Relaxed structures: Fm-3m Pt(110) on P21/m ZrTe3(10-1)

12 cells of Pt(110) on 3 of ZrTe3(10-1), with [001] along [111]; the film is strained by +0.9% and −0.3% in the plane and −0.1% along its normal. The learned potential PET-MAD placed the film on the substrate, for up to three pairs of terminations. DFT then relaxed up to 6 Å on each side of the interface, with the rest of the substrate held and the rest of the film rigid, and the same atoms of each slab alone.

The interface (Pt108Te54Zr18), relaxed in r2SCAN+rVV10:
180
Lattice="3.9717 11.0974 0 -11.915 0 0 0 0 40.32" pbc="T T F"
Te -10.915 0.624 6.846
Te -6.944 0.624 6.846
Te -2.972 0.624 6.846
Te -6.949 7.894 6.885
Te -2.978 7.894 6.885
Te 0.994 7.894 6.885
Te -8.933 3.701 7.082
Te -4.961 3.701 7.082
Te -0.99 3.701 7.082
Zr -4.961 9.861 7.897
Zr -0.989 9.861 7.897
Zr 2.983 9.861 7.897
Zr -6.949 2.788 9.061
Zr -2.977 2.788 9.061
Zr 0.995 2.788 9.061
Te -8.932 4.923 9.562
Te -4.961 4.923 9.562
Te -0.989 4.923 9.562
Te -6.944 8.493 9.613
Te -2.973 8.493 9.613
Te 0.999 8.493 9.613
Te -8.934 0.825 10.054
Te -4.963 0.825 10.054
Te -0.991 0.825 10.054
Te -6.95 3.016 12.211
Te -2.979 3.016 12.211
Te 0.993 3.016 12.211
Te -8.936 6.285 12.474
Te -4.965 6.285 12.474
Te -0.993 6.285 12.474
Te -6.95 9.995 12.501
Te -2.979 9.995 12.501
Te 0.993 9.995 12.501
Zr -8.936 0.997 13.111
Zr -4.965 0.997 13.111
Zr -0.993 0.997 13.111
Zr -6.95 5.261 14.441
Zr -2.979 5.261 14.441
Zr 0.993 5.261 14.441
Te -8.936 7.36 15.051
Te -4.965 7.36 15.051
Te -0.993 7.36 15.051
Te -6.95 11.07 15.077
Te -2.979 11.07 15.077
Te 0.993 11.07 15.077
Te -8.936 3.242 15.341
Te -4.965 3.242 15.341
Te -0.993 3.242 15.341
Te -6.903 5.336 17.544
Te 1.006 5.362 17.452
Te -3.003 5.318 17.605
Te -10.879 1.153 17.86
Te -6.982 1.108 17.983
Te -2.93 1.269 18.044
Te -1.101 8.508 17.955
Te -5.054 8.697 18.206
Zr -5.028 3.198 18.333
Zr -8.905 3.296 18.331
Zr -0.934 3.354 18.284
Te 3.109 8.808 18.349
Zr 0.939 7.572 19.693
Zr -3.136 7.492 19.891
Te -8.986 5.599 20.223
Zr -6.832 7.539 20.162
Te -10.956 2.632 20.303
Te -4.838 5.248 20.447
Te -7.026 2.779 20.63
Te -1.114 5.354 20.678
Te -1.424 9.87 20.809
Te 2.867 10.831 21.201
Te -5.346 10.645 21.299
Te -3.382 1.947 21.433
Pt 0.938 9.223 21.693
Pt -4.832 8.282 22.139
Pt -7.435 9.131 22.213
Pt -6.561 4.845 22.413
Pt -2.241 7.885 22.422
Pt -1.201 3.307 22.471
Pt 0.264 6.744 22.462
Pt -7.708 1.237 22.579
Pt -3.874 4.171 22.64
Pt -10.462 2.185 22.733
Pt -9.043 5.849 22.723
Pt -5.116 0.395 22.752
Pt -0.57 0.686 23.667
Pt 2.291 8.26 23.753
Pt 0.837 4.511 23.925
Pt -4.352 6.408 23.919
Pt -6.958 7.2 23.903
Pt -5.759 10.93 23.899
Pt -3.05 1.72 24.008
Pt -5.765 2.677 24.014
Pt -8.399 3.557 23.97
Pt -1.767 5.535 23.959
Pt -0.377 9.134 24.046
Pt -3.083 10.016 23.969
Pt -7.704 9.573 25.214
Pt -1.078 3.116 25.317
Pt -6.368 4.971 25.325
Pt 0.288 6.832 25.311
Pt -2.409 7.762 25.348
Pt -5.073 8.675 25.273
Pt 1.616 10.491 25.251
Pt -5.034 0.345 25.423
Pt -7.724 1.26 25.354
Pt -10.38 2.203 25.36
Pt -3.72 4.072 25.378
Pt -9.014 5.896 25.355
Pt -0.421 0.773 26.613
Pt -3.029 1.721 26.709
Pt -5.701 2.665 26.738
Pt -8.356 3.584 26.732
Pt 0.898 4.523 26.715
Pt -1.734 5.45 26.716
Pt -4.394 6.378 26.705
Pt -7.028 7.294 26.692
Pt 2.257 8.224 26.652
Pt -0.395 9.123 26.73
Pt -3.087 10.048 26.715
Pt -5.735 10.975 26.664
Pt -5.047 0.349 28.101
Pt -7.694 1.273 28.101
Pt -10.342 2.198 28.101
Pt -1.075 3.123 28.101
Pt -3.723 4.048 28.101
Pt -6.37 4.972 28.101
Pt -9.018 5.897 28.101
Pt 0.249 6.822 28.101
Pt -2.399 7.747 28.101
Pt -5.047 8.671 28.101
Pt -7.694 9.596 28.101
Pt 1.573 10.521 28.101
Pt -0.411 0.812 29.458
Pt -3.059 1.736 29.458
Pt -5.707 2.661 29.458
Pt -8.354 3.586 29.458
Pt 0.913 4.511 29.458
Pt -1.735 5.436 29.458
Pt -4.383 6.36 29.458
Pt -7.031 7.285 29.458
Pt 2.237 8.21 29.458
Pt -0.411 9.135 29.458
Pt -3.059 10.059 29.458
Pt -5.707 10.984 29.458
Pt -5.042 0.351 30.838
Pt -7.69 1.276 30.838
Pt -10.338 2.201 30.838
Pt -1.071 3.126 30.838
Pt -3.719 4.051 30.838
Pt -6.366 4.975 30.838
Pt -9.014 5.9 30.838
Pt 0.253 6.825 30.838
Pt -2.395 7.75 30.838
Pt -5.042 8.674 30.838
Pt -7.69 9.599 30.838
Pt 1.577 10.524 30.838
Pt -0.406 0.815 32.335
Pt -3.054 1.74 32.335
Pt -5.702 2.665 32.335
Pt -8.35 3.59 32.335
Pt 0.918 4.515 32.335
Pt -1.73 5.439 32.335
Pt -4.378 6.364 32.335
Pt -7.026 7.289 32.335
Pt 2.241 8.214 32.335
Pt -0.406 9.138 32.335
Pt -3.054 10.063 32.335
Pt -5.702 10.988 32.335
Pt -5.037 0.353 33.507
Pt -7.684 1.278 33.507
Pt -10.332 2.203 33.507
Pt -1.065 3.128 33.507
Pt -3.713 4.052 33.507
Pt -6.361 4.977 33.507
Pt -9.008 5.902 33.507
Pt 0.259 6.827 33.507
Pt -2.389 7.752 33.507
Pt -5.037 8.676 33.507
Pt -7.684 9.601 33.507
Pt 1.583 10.526 33.507

The strained slab of Fm-3m Pt(110) alone (Pt108), relaxed in r2SCAN+rVV10:
108
Lattice="3.9717 11.0974 0 -11.915 0 0 0 0 24" pbc="T T F"
Pt -5.021 0.325 6.627
Pt -7.669 1.25 6.627
Pt -10.316 2.174 6.627
Pt -1.049 3.098 6.627
Pt -3.696 4.023 6.627
Pt -6.344 4.948 6.627
Pt -8.992 5.874 6.627
Pt 0.275 6.799 6.627
Pt -2.373 7.723 6.627
Pt -5.02 8.647 6.627
Pt -7.668 9.572 6.627
Pt 1.599 10.497 6.627
Pt -0.389 0.786 7.778
Pt -3.037 1.712 7.779
Pt -5.685 2.637 7.778
Pt -8.333 3.562 7.779
Pt 0.934 4.487 7.778
Pt -1.713 5.411 7.778
Pt -4.361 6.335 7.778
Pt -7.008 7.26 7.779
Pt 2.258 8.185 7.779
Pt -0.39 9.111 7.778
Pt -3.037 10.035 7.778
Pt -5.685 10.959 7.778
Pt -5.03 0.324 9.291
Pt -7.677 1.249 9.291
Pt -10.325 2.174 9.291
Pt -1.058 3.099 9.291
Pt -3.705 4.023 9.291
Pt -6.353 4.948 9.291
Pt -9.001 5.873 9.291
Pt 0.266 6.798 9.291
Pt -2.382 7.723 9.291
Pt -5.029 8.647 9.291
Pt -7.677 9.572 9.291
Pt 1.59 10.497 9.291
Pt -0.397 0.786 10.612
Pt -3.045 1.711 10.612
Pt -5.693 2.636 10.612
Pt -8.341 3.561 10.612
Pt 0.926 4.486 10.612
Pt -1.721 5.41 10.612
Pt -4.369 6.335 10.612
Pt -7.017 7.26 10.612
Pt 2.25 8.184 10.612
Pt -0.397 9.109 10.612
Pt -3.045 10.034 10.612
Pt -5.693 10.959 10.612
Pt -5.031 0.324 12.009
Pt -7.679 1.249 12.009
Pt -10.326 2.173 12.009
Pt -1.059 3.098 12.009
Pt -3.707 4.023 12.009
Pt -6.355 4.948 12.009
Pt -9.003 5.872 12.009
Pt 0.265 6.797 12.009
Pt -2.383 7.722 12.009
Pt -5.031 8.647 12.009
Pt -7.679 9.572 12.009
Pt 1.588 10.496 12.009
Pt -0.395 0.787 13.366
Pt -3.043 1.712 13.366
Pt -5.691 2.637 13.366
Pt -8.339 3.561 13.366
Pt 0.928 4.486 13.366
Pt -1.719 5.411 13.366
Pt -4.367 6.336 13.366
Pt -7.015 7.261 13.366
Pt 2.252 8.185 13.366
Pt -0.395 9.11 13.366
Pt -3.043 10.035 13.366
Pt -5.691 10.96 13.366
Pt -5.027 0.327 14.746
Pt -7.674 1.252 14.746
Pt -10.322 2.176 14.746
Pt -1.055 3.101 14.746
Pt -3.703 4.026 14.746
Pt -6.351 4.951 14.746
Pt -8.998 5.875 14.746
Pt 0.269 6.8 14.746
Pt -2.379 7.725 14.746
Pt -5.027 8.65 14.746
Pt -7.674 9.575 14.746
Pt 1.593 10.499 14.746
Pt -0.391 0.791 16.243
Pt -3.038 1.716 16.243
Pt -5.686 2.64 16.243
Pt -8.334 3.565 16.243
Pt 0.933 4.49 16.243
Pt -1.714 5.415 16.243
Pt -4.362 6.339 16.243
Pt -7.01 7.264 16.243
Pt 2.257 8.189 16.243
Pt -0.391 9.114 16.243
Pt -3.038 10.039 16.243
Pt -5.686 10.963 16.243
Pt -5.021 0.329 17.415
Pt -7.669 1.253 17.415
Pt -10.317 2.178 17.415
Pt -1.049 3.103 17.415
Pt -3.697 4.028 17.415
Pt -6.345 4.952 17.415
Pt -8.993 5.877 17.415
Pt 0.275 6.802 17.415
Pt -2.373 7.727 17.415
Pt -5.021 8.652 17.415
Pt -7.669 9.576 17.415
Pt 1.598 10.501 17.415
